Relaxed crystal structures

Sr2Ca2Mg (I4/mmm), relaxed in r2SCAN+rVV10:
{"group": "I4/mmm", "cell": {"a": 4.153, "c": 24.851}, "sites": [["Sr", "4e", 0, 0, 0.4162], ["Ca", "4e", 0, 0, 0.1987], ["Mg", "2a", 0, 0, 0]]}

Ca2NiGe2 (C2/m), relaxed in r2SCAN+rVV10:
{"group": "C2/m", "cell": {"a": 10.635, "b": 4.254, "c": 10.286, "beta": 118.73}, "sites": [["Ca", "4i", 0.0023, 0, 0.3312], ["Ca", "4i", 0.1879, 0, 0.1086], ["Ni", "4i", 0.2772, 0, 0.6416], ["Ge", "4i", 0.3397, 0, 0.4387], ["Ge", "4i", 0.4918, 0, 0.1222]]}

Ca2NiGe2 (C2/m), relaxed in PBEsol:
{"group": "C2/m", "cell": {"a": 10.574, "b": 4.24, "c": 10.244, "beta": 118.77}, "sites": [["Ca", "4i", 0.0018, 0, 0.3312], ["Ca", "4i", 0.1884, 0, 0.1086], ["Ni", "4i", 0.2773, 0, 0.6426], ["Ge", "4i", 0.3399, 0, 0.4394], ["Ge", "4i", 0.4927, 0, 0.1233]]}

Ca2Ir2Ga (Immm), relaxed in r2SCAN+rVV10:
{"group": "Immm", "cell": {"a": 4.006, "b": 5.655, "c": 8.89}, "sites": [["Ca", "4i", 0, 0, 0.2953], ["Ir", "4g", 0, 0.2736, 0], ["Ga", "2b", 0, 0.5, 0.5]]}

Ca2Ag2Hg (C2/m), relaxed in r2SCAN+rVV10:
{"group": "C2/m", "cell": {"a": 8.925, "b": 7.289, "c": 7.68, "beta": 106.91}, "sites": [["Ca", "4i", 0.1508, 0, 0.7388], ["Ca", "4i", 0.2753, 0, 0.2253], ["Ag", "8j", 0.1006, 0.3001, 0.3927], ["Hg", "4g", 0, 0.2824, 0]]}

Ca2Ag2Hg (P4/mbm), relaxed in r2SCAN+rVV10:
{"group": "P4/mbm", "cell": {"a": 7.734, "c": 4.081}, "sites": [["Ca", "4h", 0.1766, 0.6766, 0.5], ["Ag", "4g", 0.3746, 0.8746, 0], ["Hg", "2a", 0, 0, 0]]}

Ca2Ag2Hg (C2/m), relaxed in PBEsol:
{"group": "C2/m", "cell": {"a": 8.903, "b": 7.272, "c": 7.64, "beta": 106.91}, "sites": [["Ca", "4i", 0.1503, 0, 0.7366], ["Ca", "4i", 0.2757, 0, 0.2279], ["Ag", "8j", 0.1005, 0.3003, 0.3921], ["Hg", "4g", 0, 0.2829, 0]]}

Ca2Ir2Ga (C2/c), relaxed in r2SCAN+rVV10:
{"group": "C2/c", "cell": {"a": 9.861, "b": 5.651, "c": 7.539, "beta": 102.18}, "sites": [["Ca", "8f", 0.1461, 0.1397, 0.143], ["Ir", "8f", 0.1382, 0.3524, 0.5101], ["Ga", "4e", 0, 0.5921, 0.25]]}
